Relaxed structures: P63/mmc SrIn2P2(0001) on Pnma GeS(001)

5 cells of SrIn2P2(0001) on 2 of GeS(001), with [1-100] along [010]; the film is strained by +2.4% and +1.3% in the plane and −1.2% along its normal. The learned potential PET-MAD placed the film on the substrate, for up to three pairs of terminations. DFT then relaxed up to 6 Å on each side of the interface, with the rest of the substrate held and the rest of the film rigid, and the same atoms of each slab alone.

The interface (40 Ge, 30 In, 30 P, 40 S and 15 Sr atoms), relaxed in r2SCAN+rVV10:
155
Lattice="-7.2042 0 0 -3.6021 -10.5188 0 0 0 61.44" pbc="T T F"
Ge -8.098 -10.05 6.657
Ge -4.496 -10.05 6.657
S -9.899 -9.042 7.927
S -6.296 -9.042 7.927
S -4.5 -1.595 7.941
S -0.897 -1.595 7.941
Ge -6.305 -6.6 8.416
Ge -2.703 -6.6 8.416
Ge -6.301 -1.268 9.536
Ge -2.699 -1.268 9.536
S -8.106 -6.887 9.994
S -4.504 -6.887 9.994
S -6.302 -3.631 10.119
S -2.7 -3.631 10.119
Ge -8.098 -9.257 10.723
Ge -4.496 -9.257 10.723
Ge -8.101 -3.939 11.711
Ge -4.499 -3.939 11.711
S -9.898 -8.911 12.31
S -6.296 -8.911 12.31
S -4.503 -1.595 12.419
S -0.9 -1.595 12.419
Ge -6.304 -6.559 12.967
Ge -2.702 -6.559 12.967
Ge -6.304 -1.299 14.014
Ge -2.702 -1.299 14.014
S -8.105 -6.854 14.563
S -4.503 -6.854 14.563
S -6.304 -3.664 14.623
S -2.702 -3.664 14.623
Ge -8.105 -9.219 15.172
Ge -4.503 -9.219 15.172
Ge -8.105 -3.96 16.219
Ge -4.503 -3.96 16.219
S -9.906 -8.924 16.767
S -6.304 -8.924 16.767
S -4.503 -1.595 16.828
S -0.9 -1.595 16.828
Ge -6.304 -6.559 17.377
Ge -2.702 -6.559 17.377
Ge -6.304 -1.299 18.423
Ge -2.702 -1.299 18.423
S -8.105 -6.854 18.972
S -4.503 -6.854 18.972
S -6.304 -3.664 19.033
S -2.702 -3.664 19.033
Ge -8.105 -9.219 19.581
Ge -4.503 -9.219 19.581
Ge -8.105 -3.96 20.628
Ge -4.503 -3.96 20.628
S -9.906 -8.924 21.177
S -6.304 -8.924 21.177
S -4.503 -1.595 21.237
S -0.9 -1.595 21.237
Ge -6.304 -6.559 21.786
Ge -2.702 -6.559 21.786
Ge -6.304 -1.299 22.833
Ge -2.702 -1.299 22.833
S -8.103 -6.841 23.4
S -4.502 -6.841 23.404
S -6.303 -3.677 23.427
S -2.718 -3.669 23.394
Ge -8.111 -9.181 24.015
Ge -4.488 -9.177 24.04
Ge -8.125 -3.979 24.995
Ge -4.494 -4.045 24.994
S -0.894 -1.595 25.474
S -6.316 -9.052 25.629
S -9.88 -9.037 25.639
S -4.52 -1.63 25.626
Ge -2.649 -1.198 27.097
Ge -6.359 -1.362 27.161
Ge -6.266 -7.326 27.322
Ge -2.738 -7.281 27.3
S -6.334 -3.833 27.596
S -2.71 -3.623 27.678
S -4.465 -8.588 28.42
S -8.127 -8.246 28.58
Ge -4.548 -3.022 29.014
Ge -8.099 -4.144 29.091
In -4.161 -0.344 30.511
In -7.863 -6.531 30.713
In -4.281 -8.677 30.938
In -4.242 -4.509 31.141
In -7.838 -2.401 31.064
P -6.605 -0.257 31.842
P -6.661 -8.642 31.899
P -2.992 -6.634 31.927
P -6.624 -4.529 32.193
P -3.008 -2.386 32.168
Sr -8.997 -8.722 33.91
Sr -1.828 -0.264 33.913
Sr -5.418 -6.617 33.975
Sr -1.817 -4.506 33.998
Sr -5.417 -2.36 33.961
P -4.222 -8.703 35.871
P -7.824 -6.6 35.871
P -4.222 -4.496 35.871
P -7.824 -2.392 35.871
P -4.222 -0.288 35.871
In -6.63 -8.705 36.977
In -3.028 -6.601 36.977
In -6.63 -4.497 36.977
In -3.028 -2.394 36.977
In -6.63 -0.29 36.977
In -6.632 -8.703 39.759
In -3.03 -6.599 39.759
In -6.632 -4.495 39.759
In -3.03 -2.391 39.759
In -6.632 -0.288 39.759
P -4.224 -8.701 40.866
P -7.827 -6.598 40.866
P -4.224 -4.494 40.866
P -7.827 -2.39 40.866
P -4.224 -0.286 40.866
Sr -9.023 -8.699 42.783
Sr -5.421 -6.596 42.783
Sr -1.819 -4.492 42.783
Sr -5.421 -2.388 42.783
Sr -1.819 -0.284 42.783
P -6.619 -8.701 44.703
P -3.017 -6.597 44.703
P -6.619 -4.493 44.703
P -3.017 -2.39 44.703
P -6.619 -0.286 44.703
In -4.212 -8.7 45.809
In -7.814 -6.596 45.809
In -4.212 -4.492 45.809
In -7.814 -2.389 45.809
In -4.212 -0.285 45.809
In -4.211 -8.702 48.592
In -7.813 -6.598 48.592
In -4.211 -4.495 48.592
In -7.813 -2.391 48.592
In -4.211 -0.287 48.592
P -6.617 -8.704 49.7
P -3.015 -6.6 49.7
P -6.617 -4.496 49.7
P -3.015 -2.392 49.7
P -6.617 -0.288 49.7
Sr -9.021 -8.703 51.647
Sr -5.419 -6.599 51.647
Sr -1.817 -4.496 51.647
Sr -5.419 -2.392 51.647
Sr -1.817 -0.288 51.647
P -4.225 -8.704 53.552
P -7.827 -6.6 53.552
P -4.225 -4.497 53.552
P -7.827 -2.393 53.552
P -4.225 -0.289 53.552
In -6.635 -8.709 54.737
In -3.033 -6.605 54.737
In -6.635 -4.501 54.737
In -3.033 -2.397 54.737
In -6.635 -0.294 54.737

The strained slab of P63/mmc SrIn2P2(0001) alone (30 In, 30 P and 15 Sr atoms), relaxed in r2SCAN+rVV10:
75
Lattice="-7.2042 0 0 -3.6021 -10.5188 0 0 0 38.4" pbc="T T F"
In -4.071 -0.326 6.964
In -7.801 -6.628 7.213
In -4.197 -4.535 7.187
In -4.246 -8.736 8.046
In -7.851 -2.433 8.048
P -6.543 -0.325 8.525
P -6.651 -8.72 8.632
P -2.997 -6.652 8.616
P -6.601 -4.517 8.614
P -3.05 -2.444 8.636
Sr -5.451 -6.573 10.549
Sr -1.851 -4.592 10.549
Sr -8.966 -8.747 10.556
Sr -5.364 -2.421 10.554
Sr -1.872 -0.324 10.605
P -4.227 -8.739 12.498
P -7.829 -6.635 12.498
P -4.227 -4.532 12.498
P -7.829 -2.428 12.498
P -4.227 -0.324 12.498
In -6.634 -8.74 13.604
In -3.032 -6.637 13.604
In -6.634 -4.533 13.604
In -3.032 -2.429 13.604
In -6.634 -0.325 13.604
In -6.637 -8.738 16.385
In -3.034 -6.635 16.385
In -6.637 -4.531 16.385
In -3.034 -2.427 16.385
In -6.637 -0.323 16.385
P -4.229 -8.737 17.493
P -7.831 -6.633 17.493
P -4.229 -4.529 17.493
P -7.831 -2.426 17.493
P -4.229 -0.322 17.493
Sr -9.028 -8.735 19.41
Sr -5.426 -6.631 19.41
Sr -1.824 -4.527 19.41
Sr -5.426 -2.424 19.41
Sr -1.824 -0.32 19.41
P -6.623 -8.736 21.33
P -3.021 -6.633 21.33
P -6.623 -4.529 21.33
P -3.021 -2.425 21.33
P -6.623 -0.321 21.33
In -4.217 -8.736 22.436
In -7.819 -6.632 22.436
In -4.217 -4.528 22.436
In -7.819 -2.424 22.436
In -4.217 -0.321 22.436
In -4.216 -8.738 25.219
In -7.818 -6.634 25.219
In -4.216 -4.53 25.219
In -7.818 -2.426 25.219
In -4.216 -0.323 25.219
P -6.621 -8.739 26.327
P -3.019 -6.635 26.327
P -6.621 -4.532 26.327
P -3.019 -2.428 26.327
P -6.621 -0.324 26.327
Sr -9.026 -8.739 28.274
Sr -5.424 -6.635 28.274
Sr -1.822 -4.531 28.274
Sr -5.424 -2.428 28.274
Sr -1.822 -0.324 28.274
P -4.23 -8.74 30.179
P -7.832 -6.636 30.179
P -4.23 -4.532 30.179
P -7.832 -2.428 30.179
P -4.23 -0.325 30.179
In -6.64 -8.744 31.363
In -3.038 -6.64 31.363
In -6.64 -4.537 31.363
In -3.038 -2.433 31.363
In -6.64 -0.329 31.363
